Relaxed surfaces of Sr2BeAs2 (Ibam)

Miller indices refer to the conventional cell with roughly a = 6.4 Å, b = 12.6 Å, c = 6.1 Å. A slab's termination, or an adsorbate's site, needn't be the most stable one. Unless it was free, the lattice is the bulk crystal's, which may come from another functional.

A (010) slab (8 As, 4 Be and 8 Sr atoms), relaxed in r2SCAN+rVV10:
20
Lattice="6.1319 0 0 0 6.4318 0 0 0 25.1765" pbc="T T F"
Sr 3.066 1.334 7.735
Sr 0 5.098 7.735
As 0 1.919 8.12
As 3.066 4.512 8.12
Be 1.533 3.216 9.463
Be 4.599 3.216 9.463
As 3.066 1.96 10.786
As 0 4.472 10.786
Sr 0 1.252 11.194
Sr 3.066 5.18 11.194
Sr 3.066 1.964 13.983
Sr 0 4.468 13.983
As 0 1.256 14.39
As 3.066 5.176 14.39
Be 1.533 0 15.714
Be 4.599 0 15.714
As 3.066 1.297 17.056
As 0 5.135 17.056
Sr 0 1.882 17.441
Sr 3.066 4.55 17.441

A (100) slab (16 As, 8 Be and 16 Sr atoms), relaxed in r2SCAN+rVV10:
40
Lattice="6.1319 0 0 0 12.5612 0 0 0 28.2637" pbc="T T F"
Be 1.533 0 8.371
As 0.206 1.453 8.958
Sr 0.083 4.571 8.954
Sr 2.983 7.99 8.954
As 2.86 11.108 8.958
Sr 3.338 1.812 9.696
As 3.097 4.964 9.655
As 6.101 7.597 9.655
Sr 5.86 10.749 9.696
Be 1.533 6.281 10.937
Be 4.599 6.281 10.887
Sr 0.11 1.757 12.191
As 0.012 4.931 12.175
As 3.054 7.63 12.175
Sr 2.956 10.804 12.191
As 3.119 1.332 12.866
Sr 3.095 4.548 12.869
Sr 6.103 8.014 12.869
As 6.079 11.229 12.866
Be 4.599 0 14.097
Be 1.533 0 14.167
As 0.053 1.332 15.398
Sr 0.029 4.548 15.395
Sr 3.037 8.014 15.395
As 3.013 11.229 15.398
Sr 3.176 1.757 16.073
As 3.078 4.931 16.089
As 6.12 7.63 16.089
Sr 6.022 10.804 16.073
Be 4.599 6.281 17.326
Be 1.533 6.281 17.376
Sr 0.272 1.812 18.567
As 0.031 4.964 18.608
As 3.035 7.597 18.608
Sr 2.794 10.749 18.567
As 3.272 1.453 19.305
Sr 3.149 4.571 19.31
Sr 6.049 7.99 19.31
As 5.926 11.108 19.305
Be 4.599 0 19.892

A (001) slab (16 As, 8 Be and 16 Sr atoms), relaxed in r2SCAN+rVV10:
40
Lattice="6.4318 0 0 0 12.5612 0 0 0 27.6639" pbc="T T F"
Be 0 0 8.386
Sr 5.12 4.71 9.109
Sr 1.312 7.851 9.109
As 5.161 1.387 9.15
As 1.271 11.174 9.15
Sr 2.032 1.908 9.321
As 1.898 4.886 9.328
As 4.534 7.676 9.328
Sr 4.4 10.653 9.321
Be 3.216 6.281 10.75
Be 0 0 10.756
As 1.269 1.299 12.267
Sr 4.502 1.771 12.346
Sr 1.231 4.538 12.296
As 4.473 4.931 12.308
As 1.958 7.63 12.308
Sr 5.201 8.023 12.296
Sr 1.93 10.79 12.346
As 5.163 11.262 12.267
Be 3.216 6.281 13.798
Be 0 0 13.866
Sr 5.146 4.51 15.318
Sr 1.286 8.052 15.318
As 5.174 1.349 15.356
Sr 1.985 1.743 15.368
As 1.947 4.982 15.397
As 4.485 7.58 15.397
Sr 4.447 10.819 15.368
As 1.257 11.212 15.356
Be 0 0 16.914
Be 3.216 6.281 16.907
As 1.318 1.395 18.336
Sr 1.184 4.372 18.343
Sr 5.248 8.189 18.343
As 5.114 11.166 18.336
As 4.487 4.893 18.513
As 1.945 7.668 18.513
Sr 4.528 1.571 18.555
Sr 1.904 10.991 18.555
Be 3.216 6.281 19.278

A (130) slab (12 As, 6 Be and 12 Sr atoms), relaxed in r2SCAN+rVV10:
30
Lattice="6.1319 0 0 3.066 11.5119 0 0 0 27.4778" pbc="T T F"
Sr 6.132 5.066 7.863
As 3.066 5.181 8.478
Sr 3.066 7.987 9.848
As 6.132 7.317 9.882
Be 1.556 5.483 10.302
Be 4.576 5.483 10.302
Sr 3.066 2.929 10.58
As 6.132 3.727 10.601
Sr 6.132 10.018 11.383
As 3.066 10.344 11.959
As 3.066 5.784 12.1
Sr 6.132 6.107 12.808
Sr 6.132 1.856 13.131
As 3.066 1.044 13.187
Be 4.497 10.781 13.739
Be 7.767 10.781 13.739
Sr 3.066 8.194 14.347
As 6.132 9.005 14.291
Sr 3.066 3.942 14.67
As 6.132 4.265 15.378
As 3.066 11.217 15.519
Sr 3.066 0.031 16.095
As 3.066 6.322 16.877
Sr 6.132 7.12 16.898
Be 1.51 4.566 17.176
Be 4.622 4.566 17.176
Sr 6.132 2.063 17.63
As 3.066 2.732 17.596
As 6.132 4.868 19
Sr 3.066 4.983 19.615
